Relaxed point defects in SnSi9 (C2/m)

Each is one defect in a periodic cell, named by the atoms that it adds and removes. Nearby atoms may have rearranged, and its site needn't be the most stable one. Unless it was free, the lattice is the bulk crystal's, which may come from another functional.

One interstitial Sn atom (Si54Sn7, charge -4), loosely relaxed in r2SCAN:
61
Lattice="-9.0546 0 -6.3902 1.1352 -9.8254 -6.3976 -1.1352 -9.8254 6.3976" pbc="T T T"
Sn -7.227 -9.829 -11.695
Si -3.163 -9.827 -8.566
Si -6.777 -12.05 -8.433
Si -6.778 -7.605 -8.432
Sn -5.611 -9.827 -7.84
Si -5.55 -13.869 -7.609
Si -5.55 -5.787 -7.609
Si -2.331 -11.906 -5.365
Si -2.333 -7.748 -5.365
Si -5.641 -13.929 -5.273
Si -5.642 -5.723 -5.273
Si -5.487 -17.6 -5.246
Si -8.972 -15.667 -5.242
Si -8.922 -11.887 -5.171
Si -8.922 -7.767 -5.172
Si -8.972 -3.988 -5.242
Si -5.487 -2.051 -5.247
Sn -5.553 -9.827 -5.121
Si -4.345 -15.698 -4.464
Si -1.024 -13.666 -4.46
Si -4.514 -12.107 -4.476
Si -4.515 -7.547 -4.477
Si -1.025 -5.991 -4.46
Si -4.345 -3.954 -4.466
Si -7.66 -17.392 -4.387
Si -7.836 -13.8 -4.366
Si -7.991 -9.828 -4.411
Si -1.995 -9.827 -4.398
Si -7.836 -5.856 -4.366
Si -7.658 -2.267 -4.387
Sn 0.155 -9.822 -3.161
Si -1.138 -17.402 -2.079
Si -4.466 -15.696 -2.099
Si -1.059 -13.683 -2.063
Si -4.56 -12.063 -2.136
Si -7.754 -9.827 -2.097
Sn -3.31 -9.826 -2.125
Si -4.562 -7.59 -2.137
Si -1.058 -5.972 -2.062
Si -4.466 -3.957 -2.101
Si -1.137 -2.254 -2.079
Si -7.866 -13.762 -2.013
Si -7.866 -5.893 -2.012
Si -3.373 -17.615 -1.332
Si -6.757 -11.823 -1.252
Si -6.757 -7.831 -1.251
Si -3.292 -5.822 -1.251
Si -3.373 -2.039 -1.333
Si 0.085 -15.592 -1.21
Si -3.293 -13.833 -1.25
Si 0.058 -11.793 -1.193
Si 0.057 -7.863 -1.193
Si 0.085 -4.064 -1.209
Si -1.271 -9.829 -0.631
Si -3.253 -13.886 1.12
Si -3.253 -5.768 1.119
Sn -3.222 -9.827 1.169
Si -5.697 -9.826 1.911
Si -2.113 -12.027 2.004
Si -2.114 -7.627 2.004
Sn -1.193 -9.828 4.914

One interstitial Sn atom (Si54Sn7, charge +3, atomic moments summing to 0.5 μB), loosely relaxed in r2SCAN:
61
Lattice="-9.0546 0 -6.3902 1.1352 -9.8254 -6.3976 -1.1352 -9.8254 6.3976" pbc="T T T"
Sn -7.877 -9.748 -11.466
Sn -5.856 -9.602 -9.079
Si -6.899 -12.137 -8.524
Si -6.936 -7.339 -8.54
Si -3.164 -9.804 -8.45
Si -5.638 -13.941 -7.607
Si -5.6 -5.707 -7.591
Sn -4.961 -11.138 -6.907
Si -5.686 -17.549 -5.26
Si -9.128 -15.469 -5.316
Si -9.098 -4.039 -5.278
Si -5.67 -1.995 -5.261
Si -5.673 -13.816 -5.217
Si -9.073 -11.784 -5.228
Si -2.241 -11.784 -5.192
Si -9.067 -7.766 -5.234
Si -2.238 -7.801 -5.216
Si -5.679 -5.747 -5.239
Sn -5.646 -9.748 -4.613
Si -7.927 -17.256 -4.499
Si -7.886 -2.213 -4.48
Si -4.495 -15.705 -4.405
Si -7.913 -13.662 -4.416
Si -1.118 -13.704 -4.423
Si -8.16 -9.776 -4.435
Si -1.272 -9.786 -4.374
Si -4.432 -7.526 -4.373
Si -7.906 -5.891 -4.431
Si -1.116 -5.895 -4.404
Si -4.512 -3.869 -4.425
Si -4.43 -12.034 -4.219
Si -1.145 -13.679 -2.056
Si -7.688 -9.796 -2.099
Si -0.975 -9.787 -2.056
Si -7.973 -5.961 -2.066
Si -1.1 -2.165 -2.057
Si -1.188 -17.442 -2.046
Si -4.529 -15.715 -2.029
Si -7.936 -13.68 -2.038
Si -4.55 -7.577 -2.037
Si -1.143 -5.897 -2.036
Si -4.529 -3.901 -2.044
Si -4.531 -12.051 -1.908
Sn -3.43 -9.8 -1.367
Si -0.008 -15.568 -1.267
Si -6.771 -7.798 -1.255
Si -3.405 -17.612 -1.202
Si -6.779 -11.807 -1.238
Si -0.018 -11.781 -1.224
Si -0.019 -7.795 -1.224
Si -3.357 -5.765 -1.178
Si 0.032 -4.031 -1.236
Si -3.325 -2.006 -1.222
Si -3.336 -13.88 -1.143
Si -3.409 -13.854 1.203
Si -3.408 -5.76 1.175
Sn -3.387 -9.791 1.359
Si -2.24 -11.992 2.01
Si -5.92 -9.779 1.98
Si -2.229 -7.603 2.016
Sn -1.082 -9.788 4.974

One interstitial Sn atom (Si54Sn7, charge -1, atomic moments summing to 0.3 μB), loosely relaxed in r2SCAN:
61
Lattice="-9.0546 0 -6.3902 1.1352 -9.8254 -6.3976 -1.1352 -9.8254 6.3976" pbc="T T T"
Sn -7.875 -9.798 -11.424
Si -6.91 -12.142 -8.493
Si -3.096 -9.812 -8.474
Si -6.953 -7.369 -8.508
Si -5.666 -13.941 -7.617
Si -5.623 -5.735 -7.583
Sn -7.173 -9.619 -7.351
Sn -4.819 -11.08 -7.143
Si -9.083 -7.77 -5.258
Si -5.648 -17.626 -5.215
Si -9.046 -15.587 -5.243
Si -5.648 -13.854 -5.239
Si -9.041 -11.819 -5.243
Si -2.2 -11.817 -5.223
Si -2.219 -7.798 -5.206
Si -5.666 -5.744 -5.224
Si -9.045 -4.016 -5.234
Si -5.637 -1.979 -5.223
Sn -5.567 -9.736 -4.769
Si -7.865 -17.42 -4.399
Si -4.494 -15.738 -4.396
Si -7.881 -13.702 -4.408
Si -1.086 -13.72 -4.4
Si -4.422 -12.042 -4.364
Si -8.099 -9.784 -4.417
Si -1.268 -9.807 -4.368
Si -7.903 -5.914 -4.416
Si -1.092 -5.881 -4.425
Si -4.492 -3.874 -4.408
Si -7.851 -2.169 -4.412
Si -4.409 -7.513 -4.345
Si -7.747 -9.813 -2.058
Si -0.954 -9.78 -2.051
Si -1.224 -5.776 -2.058
Si -1.054 -2.184 -2.063
Si -1.177 -17.454 -2.03
Si -4.543 -15.748 -2.016
Si -1.17 -13.777 -2.029
Si -7.899 -13.694 -2.016
Si -4.543 -12.025 -2.02
Si -4.552 -7.612 -2.022
Si -7.944 -5.998 -2.041
Si -4.547 -3.885 -2.028
Sn -3.401 -9.821 -1.353
Si -0.128 -7.64 -1.275
Si -3.237 -2.011 -1.251
Si -3.388 -17.624 -1.198
Si 0.015 -15.622 -1.208
Si -3.386 -13.871 -1.187
Si -0.062 -11.853 -1.244
Si -6.771 -11.792 -1.219
Si -6.773 -7.845 -1.22
Si -3.422 -5.755 -1.181
Si 0.069 -4.021 -1.203
Si -3.39 -13.836 1.161
Si -3.398 -5.763 1.176
Sn -3.385 -9.804 1.369
Si -2.19 -11.998 2.006
Si -5.848 -9.795 2.038
Si -2.224 -7.606 2.033
Sn -1.138 -9.796 5.043

One interstitial Si atom (Si55Sn6, charge +2), loosely relaxed in r2SCAN:
61
Lattice="-9.0546 0 -6.3902 1.1352 -9.8254 -6.3976 -1.1352 -9.8254 6.3976" pbc="T T T"
Sn -7.896 -9.83 -11.428
Si -6.851 -12.003 -8.416
Si -3.23 -9.819 -8.41
Si -6.841 -7.631 -8.394
Sn -5.676 -9.824 -7.763
Si -5.666 -13.842 -7.568
Si -5.657 -5.784 -7.567
Si -5.704 -17.626 -5.157
Si -9.075 -15.612 -5.2
Si -5.671 -13.825 -5.204
Si -9.014 -11.83 -5.178
Si -2.264 -11.805 -5.175
Si -9.052 -7.833 -5.187
Si -2.242 -7.839 -5.182
Si -5.681 -5.78 -5.199
Si -9.038 -4.026 -5.183
Si -5.649 -1.989 -5.19
Sn -5.641 -9.826 -5.048
Si -7.894 -13.736 -4.374
Si -4.478 -7.637 -4.436
Si -7.911 -5.927 -4.37
Si -1.111 -5.941 -4.372
Si -4.515 -3.894 -4.371
Si -7.859 -2.178 -4.351
Si -7.937 -17.457 -4.324
Si -4.522 -15.689 -4.332
Si -1.067 -13.651 -4.338
Si -4.476 -11.999 -4.35
Si -8.075 -9.822 -4.347
Si -1.278 -9.823 -4.344
Si -4.592 -7.637 -2.082
Si -1.213 -17.462 -2.008
Si -4.554 -15.743 -1.954
Si -7.96 -13.732 -1.991
Si -1.153 -13.719 -1.968
Si -4.618 -12.048 -2.013
Si -7.784 -9.836 -2.031
Si -0.952 -9.817 -2.03
Si -7.958 -5.902 -1.995
Si -1.145 -5.929 -1.99
Si -4.577 -3.876 -1.993
Si -1.177 -2.197 -1.97
Sn -3.397 -9.882 -1.375
Si -3.409 -17.653 -1.176
Si -0.002 -15.623 -1.177
Si -3.387 -13.856 -1.159
Si -6.821 -11.826 -1.185
Si -0.003 -11.817 -1.181
Si -6.835 -7.825 -1.207
Si -0.001 -7.827 -1.182
Si -3.389 -5.76 -1.183
Si 0.007 -4.042 -1.153
Si -3.401 -1.995 -1.18
Si -4.44 -7.849 0.408
Si -3.425 -13.896 1.207
Si -3.39 -5.7 1.232
Sn -3.274 -10.01 1.435
Si -2.224 -7.641 2.037
Si -2.135 -12.18 2.11
Si -5.798 -9.815 2.057
Sn -1.167 -9.816 5.05

One interstitial Si atom (Si55Sn6, charge -2), loosely relaxed in r2SCAN:
61
Lattice="-9.0546 0 -6.3902 1.1352 -9.8254 -6.3976 -1.1352 -9.8254 6.3976" pbc="T T T"
Sn -7.907 -9.787 -11.433
Si -6.8 -11.989 -8.459
Si -3.227 -9.812 -8.461
Si -6.78 -7.618 -8.449
Sn -5.662 -9.809 -7.757
Si -5.639 -13.826 -7.569
Si -5.616 -5.791 -7.578
Si -2.267 -11.829 -5.31
Si -2.29 -7.732 -5.274
Si -5.624 -17.633 -5.206
Si -9.047 -15.607 -5.21
Si -5.654 -13.819 -5.208
Si -5.653 -5.773 -5.227
Si -9.06 -4.005 -5.213
Si -5.643 -1.97 -5.207
Si -9.003 -11.858 -5.118
Si -8.986 -7.722 -5.114
Sn -5.629 -9.823 -5.035
Si -1.348 -9.771 -4.596
Si -7.843 -17.442 -4.375
Si -4.487 -15.712 -4.426
Si -1.108 -13.69 -4.421
Si -4.449 -12.004 -4.356
Si -4.486 -7.609 -4.399
Si -1.096 -5.889 -4.409
Si -4.5 -3.888 -4.43
Si -7.873 -2.154 -4.389
Si -7.877 -13.756 -4.334
Si -8.075 -9.796 -4.35
Si -7.862 -5.836 -4.325
Si -1.628 -10.904 -2.674
Si -4.58 -7.565 -2.073
Si -4.56 -3.912 -2.05
Si -1.171 -17.463 -2.03
Si -4.536 -15.721 -2.04
Si -7.965 -13.759 -1.968
Si -1.154 -13.704 -2.017
Si -4.64 -12.071 -2.018
Si -7.757 -9.816 -2.035
Si -7.944 -5.889 -1.964
Si -1.158 -5.909 -2.021
Si -1.183 -2.187 -2.044
Sn -3.575 -9.818 -1.421
Si -3.405 -17.624 -1.26
Si -3.419 -2.018 -1.285
Si -0.008 -15.629 -1.178
Si -3.382 -13.843 -1.176
Si -6.838 -11.851 -1.199
Si -6.784 -7.804 -1.208
Si -3.38 -5.785 -1.193
Si -0.01 -4.029 -1.182
Si 0.1 -11.918 -1.092
Si 0.109 -7.668 -1.104
Si -0.848 -9.725 -0.712
Si -3.394 -13.833 1.178
Si -3.381 -5.779 1.171
Sn -3.275 -9.798 1.317
Si -2.182 -12.019 2.032
Si -5.776 -9.801 2.017
Si -2.171 -7.589 2.04
Sn -1.154 -9.826 5.025

One interstitial Si atom (Si55Sn6, charge +1, atomic moments summing to 0.3 μB), loosely relaxed in r2SCAN:
61
Lattice="-9.0546 0 -6.3902 1.1352 -9.8254 -6.3976 -1.1352 -9.8254 6.3976" pbc="T T T"
Sn -7.897 -9.821 -11.422
Si -6.849 -12.003 -8.42
Si -3.214 -9.826 -8.41
Si -6.844 -7.637 -8.392
Sn -5.67 -9.828 -7.778
Si -5.663 -13.844 -7.568
Si -5.663 -5.781 -7.573
Si -5.701 -17.619 -5.158
Si -9.074 -15.605 -5.202
Si -5.668 -13.829 -5.205
Si -9.014 -11.825 -5.173
Si -2.262 -11.816 -5.166
Si -9.056 -7.822 -5.184
Si -2.242 -7.834 -5.191
Si -5.688 -5.77 -5.212
Si -9.046 -4.023 -5.18
Si -5.652 -1.996 -5.195
Sn -5.643 -9.823 -5.055
Si -4.481 -7.627 -4.457
Si -7.895 -13.732 -4.379
Si -7.916 -5.919 -4.376
Si -1.112 -5.943 -4.374
Si -4.515 -3.897 -4.374
Si -7.864 -2.176 -4.352
Si -7.933 -17.449 -4.318
Si -4.512 -15.693 -4.338
Si -1.074 -13.661 -4.321
Si -4.479 -11.998 -4.344
Si -8.077 -9.814 -4.339
Si -1.285 -9.823 -4.345
Si -4.595 -7.651 -2.12
Si -1.2 -17.457 -2.015
Si -4.552 -15.744 -1.953
Si -7.962 -13.726 -1.993
Si -1.148 -13.711 -1.951
Si -4.615 -12.047 -2.009
Si -7.775 -9.828 -2.021
Si -0.959 -9.82 -2.027
Si -7.957 -5.905 -1.997
Si -1.148 -5.932 -1.988
Si -4.568 -3.886 -1.989
Si -1.174 -2.201 -1.964
Sn -3.41 -9.876 -1.375
Si -3.398 -17.654 -1.179
Si 0 -15.616 -1.169
Si -3.385 -13.858 -1.151
Si -6.82 -11.826 -1.181
Si 0.002 -11.813 -1.169
Si -6.823 -7.819 -1.196
Si -0.005 -7.827 -1.176
Si -3.395 -5.782 -1.186
Si -3.396 -2.005 -1.163
Si 0.006 -4.047 -1.144
Si -4.459 -7.869 0.371
Si -3.42 -13.893 1.209
Si -3.387 -5.709 1.213
Sn -3.278 -10.005 1.461
Si -2.23 -7.643 2.034
Si -2.134 -12.174 2.12
Si -5.806 -9.815 2.055
Sn -1.166 -9.819 5.044

One interstitial Si atom (Si55Sn6, charge -1, atomic moments summing to 0.3 μB), loosely relaxed in r2SCAN:
61
Lattice="-9.0546 0 -6.3902 1.1352 -9.8254 -6.3976 -1.1352 -9.8254 6.3976" pbc="T T T"
Sn -7.907 -9.793 -11.423
Si -6.81 -11.987 -8.457
Si -3.234 -9.807 -8.465
Si -6.805 -7.623 -8.438
Sn -5.669 -9.808 -7.754
Si -5.643 -13.821 -7.568
Si -5.63 -5.79 -7.582
Si -2.264 -11.833 -5.329
Si -2.287 -7.747 -5.262
Si -5.627 -17.635 -5.207
Si -9.045 -15.613 -5.201
Si -5.655 -13.824 -5.206
Si -5.658 -5.766 -5.23
Si -9.056 -4.003 -5.209
Si -5.638 -1.965 -5.215
Si -9.001 -11.846 -5.133
Si -8.981 -7.723 -5.116
Sn -5.624 -9.817 -5.035
Si -1.347 -9.789 -4.586
Si -7.851 -17.449 -4.369
Si -4.488 -15.717 -4.419
Si -1.107 -13.692 -4.418
Si -4.442 -12.001 -4.376
Si -8.067 -9.793 -4.355
Si -4.485 -7.603 -4.407
Si -1.096 -5.899 -4.403
Si -4.499 -3.886 -4.432
Si -7.868 -2.153 -4.387
Si -7.877 -13.753 -4.339
Si -7.862 -5.836 -4.323
Si -1.658 -10.952 -2.669
Si -4.582 -7.543 -2.084
Si -4.565 -3.898 -2.056
Si -1.165 -17.471 -2.025
Si -4.541 -15.724 -2.034
Si -7.952 -13.748 -1.977
Si -1.147 -13.742 -2.018
Si -4.59 -12.048 -2.039
Si -7.755 -9.818 -2.036
Si -7.938 -5.885 -1.962
Si -1.157 -5.894 -2.017
Si -1.174 -2.188 -2.046
Sn -3.582 -9.776 -1.392
Si -3.414 -2.011 -1.3
Si -3.399 -17.625 -1.249
Si 0.002 -15.647 -1.171
Si -3.373 -13.852 -1.18
Si -6.807 -11.841 -1.21
Si -6.785 -7.803 -1.207
Si -3.381 -5.761 -1.195
Si 0.004 -4.021 -1.182
Si 0.076 -11.928 -1.115
Si 0.075 -7.674 -1.105
Si -0.913 -9.729 -0.704
Si -3.389 -13.839 1.179
Si -3.382 -5.779 1.172
Sn -3.266 -9.797 1.344
Si -2.175 -12.024 2.027
Si -5.766 -9.799 2.01
Si -2.164 -7.584 2.043
Sn -1.15 -9.832 5.037

Sn in place of one Si atom (Si107Sn13, charge +2), loosely relaxed in r2SCAN:
120
Lattice="-10.1898 -9.8254 0.0074 -10.1898 9.8254 0.0074 9.0636 0 -12.8001" pbc="T T T"
Si 5.638 -2.036 -11.65
Si 5.638 2.039 -11.652
Si -1.138 -5.797 -11.605
Si -4.54 -4.027 -11.611
Si 2.248 -4.036 -11.621
Si -7.919 -1.995 -11.583
Si -1.129 -1.998 -11.593
Si -7.92 1.997 -11.584
Si -1.13 1.998 -11.593
Si -4.538 4.027 -11.609
Si 2.25 4.037 -11.619
Si -1.139 5.797 -11.607
Sn 2.285 -0.001 -11.454
Sn -11.285 0 -11.4
Sn -4.501 0.001 -11.433
Si 6.555 0.002 -10.951
Si -3.371 -5.917 -10.794
Si -6.769 -3.905 -10.784
Si 0.021 -3.903 -10.789
Si -3.35 -2.187 -10.771
Si 3.426 -2.189 -10.789
Si -6.958 0.001 -10.751
Si -0.167 0.001 -10.763
Si -3.35 2.189 -10.767
Si 3.426 2.189 -10.788
Si -6.77 3.907 -10.787
Si 0.021 3.905 -10.792
Si -3.371 5.919 -10.793
Si -10.14 -2.197 -10.748
Si -10.141 2.198 -10.745
Si -3.414 -5.882 -8.407
Si -6.793 -3.916 -8.4
Si -0.031 -3.908 -8.404
Si -10.184 -2.214 -8.403
Si -3.444 -2.178 -8.43
Si 3.323 -2.222 -8.446
Sn -13.376 -0.002 -8.413
Si -6.632 -0.001 -8.429
Si 0.167 -0.002 -8.44
Si -10.184 2.214 -8.401
Si -3.443 2.176 -8.426
Si 3.323 2.221 -8.445
Si -6.793 3.914 -8.403
Si -0.031 3.905 -8.407
Si -3.414 5.878 -8.406
Sn -2.292 -0.001 -7.762
Sn 4.339 0 -7.758
Sn -9.083 0 -7.732
Si -5.639 -5.803 -7.576
Si -9.015 -4.056 -7.573
Si -2.26 -4.004 -7.582
Si -5.662 -1.996 -7.599
Si 1.108 -2.006 -7.604
Si -5.663 1.995 -7.599
Si 1.109 2.003 -7.607
Si -2.258 4.002 -7.58
Si -9.013 4.055 -7.57
Si -5.639 5.802 -7.578
Si -12.373 -2.157 -7.52
Si -12.373 2.154 -7.52
Si -5.67 -5.8 -5.213
Si -9.059 -4.036 -5.206
Si -2.272 -4.025 -5.214
Si -5.654 -1.997 -5.199
Si 1.138 -1.997 -5.2
Si -5.655 1.999 -5.199
Si 1.138 1.999 -5.202
Si -9.057 4.037 -5.203
Si -2.271 4.025 -5.212
Si -5.67 5.802 -5.215
Si -12.419 -2.025 -5.141
Si -12.42 2.026 -5.142
Sn -15.797 0.001 -5.024
Sn -9.012 0.001 -5.021
Sn -2.232 -0.001 -5.044
Si -7.9 -5.926 -4.386
Si -11.282 -3.93 -4.354
Si -4.508 -3.907 -4.404
Si -14.66 -2.196 -4.362
Si -7.872 -2.195 -4.368
Si -1.085 -2.185 -4.372
Si -11.469 0.001 -4.354
Si -4.691 0.002 -4.369
Si 2.092 0.001 -4.365
Si -14.661 2.199 -4.36
Si -7.872 2.197 -4.363
Si -1.085 2.185 -4.371
Si -11.282 3.932 -4.357
Si -4.508 3.91 -4.406
Si -7.898 5.928 -4.384
Si -7.95 -5.927 -2.002
Si -11.339 -3.917 -1.979
Si -4.563 -3.923 -2.025
Si -14.762 -2.187 -2.018
Si -7.976 -2.195 -2.028
Si -1.182 -2.194 -2.027
Si -17.935 -0.002 -2.015
Si -11.159 -0.002 -2.029
Si -4.374 -0.001 -2.045
Si -14.762 2.187 -2.016
Si -7.976 2.193 -2.023
Si -1.183 2.191 -2.026
Si -11.339 3.914 -1.982
Si -4.563 3.922 -2.028
Si -7.948 5.925 -1.999
Sn -13.614 0.001 -1.35
Sn -6.832 -0.001 -1.367
Sn -0.036 -0.001 -1.362
Si -10.177 -5.806 -1.168
Si -13.579 -4.03 -1.177
Si -6.789 -4.034 -1.188
Si -16.983 -2.002 -1.186
Si -10.194 -2 -1.195
Si -3.42 -2.015 -1.241
Si -16.984 2 -1.187
Si -10.195 1.997 -1.195
Si -3.421 2.015 -1.243
Si -13.577 4.03 -1.175
Si -6.788 4.033 -1.185
Si -10.177 5.804 -1.17

Sn in place of one Si atom (Si107Sn13, charge +1, atomic moments summing to 0.6 μB), loosely relaxed in r2SCAN:
120
Lattice="-10.1898 -9.8254 0.0074 -10.1898 9.8254 0.0074 9.0636 0 -12.8001" pbc="T T T"
Si -1.136 -5.798 -11.603
Si -4.535 -4.028 -11.609
Si 2.253 -4.034 -11.619
Si -7.916 -1.992 -11.58
Si -1.126 -1.994 -11.592
Si 5.648 -2.025 -11.644
Si -7.916 1.994 -11.582
Si -1.126 1.995 -11.594
Si 5.648 2.028 -11.646
Si -4.534 4.028 -11.609
Si 2.255 4.035 -11.618
Si -1.138 5.798 -11.605
Sn 2.292 0 -11.454
Sn -11.272 0 -11.428
Sn -4.495 0.001 -11.439
Si 6.606 0.002 -10.949
Si -3.367 -5.92 -10.79
Si -6.766 -3.904 -10.782
Si 0.024 -3.903 -10.792
Si -3.344 -2.187 -10.768
Si 3.437 -2.191 -10.788
Si -6.939 0.001 -10.751
Si -0.15 0.001 -10.76
Si -3.343 2.189 -10.765
Si 3.439 2.191 -10.787
Si -6.766 3.907 -10.785
Si 0.024 3.904 -10.795
Si -3.368 5.923 -10.788
Si -10.137 -2.195 -10.748
Si -10.136 2.197 -10.746
Si -3.411 -5.882 -8.4
Si -6.793 -3.914 -8.395
Si -0.029 -3.908 -8.405
Si -10.186 -2.217 -8.404
Si -3.443 -2.173 -8.427
Si 3.317 -2.221 -8.445
Sn -13.394 -0.002 -8.412
Si -6.642 -0.001 -8.429
Si 0.158 -0.002 -8.439
Si -10.185 2.217 -8.403
Si -3.442 2.17 -8.424
Si 3.318 2.22 -8.445
Si -6.793 3.912 -8.399
Si -0.029 3.905 -8.408
Si -3.412 5.878 -8.399
Sn -2.288 -0.001 -7.755
Sn -9.084 0 -7.737
Sn 4.324 0 -7.735
Si -5.638 -5.804 -7.58
Si -9.015 -4.055 -7.572
Si -2.258 -4 -7.581
Si -5.659 -1.993 -7.598
Si 1.111 -2.005 -7.604
Si -5.66 1.992 -7.599
Si 1.111 2.003 -7.607
Si -2.256 3.998 -7.581
Si -9.012 4.054 -7.57
Si -5.639 5.803 -7.581
Si -12.369 -2.152 -7.521
Si -12.368 2.149 -7.522
Si -5.663 -5.799 -5.216
Si -9.053 -4.036 -5.203
Si -2.268 -4.026 -5.212
Si -5.652 -1.996 -5.195
Si 1.141 -1.998 -5.198
Si -5.652 1.999 -5.197
Si 1.141 2 -5.2
Si -9.05 4.038 -5.202
Si -2.266 4.027 -5.211
Si -5.664 5.801 -5.218
Si -12.42 -2.026 -5.141
Si -12.42 2.027 -5.143
Sn -15.807 0.001 -5.006
Sn -9.011 0.001 -5.026
Sn -2.228 -0.001 -5.042
Si -7.891 -5.925 -4.386
Si -11.277 -3.927 -4.353
Si -4.503 -3.907 -4.401
Si -14.657 -2.196 -4.36
Si -7.867 -2.193 -4.366
Si -1.078 -2.185 -4.37
Si -11.459 0.001 -4.353
Si -4.677 0.002 -4.367
Si 2.102 0.002 -4.356
Si -14.656 2.198 -4.359
Si -7.866 2.195 -4.363
Si -1.077 2.185 -4.37
Si -11.276 3.93 -4.356
Si -4.504 3.911 -4.404
Si -7.89 5.928 -4.383
Si -7.949 -5.929 -2.001
Si -11.335 -3.918 -1.977
Si -4.561 -3.919 -2.022
Si -14.764 -2.187 -2.016
Si -7.976 -2.195 -2.026
Si -1.184 -2.193 -2.027
Si -17.946 -0.002 -2.016
Si -11.169 -0.002 -2.029
Si -4.379 -0.001 -2.045
Si -14.763 2.187 -2.015
Si -7.975 2.192 -2.023
Si -1.184 2.19 -2.026
Si -11.335 3.915 -1.98
Si -4.561 3.918 -2.025
Si -7.948 5.926 -1.998
Sn -6.827 -0.001 -1.367
Sn -0.031 0 -1.371
Sn -13.614 0.001 -1.347
Si -10.175 -5.807 -1.166
Si -13.576 -4.031 -1.178
Si -6.788 -4.035 -1.186
Si -16.982 -2 -1.185
Si -10.191 -1.998 -1.196
Si -3.416 -2.014 -1.235
Si -16.982 1.998 -1.187
Si -10.192 1.995 -1.197
Si -3.415 2.013 -1.237
Si -13.574 4.031 -1.178
Si -6.786 4.034 -1.185
Si -10.177 5.805 -1.168
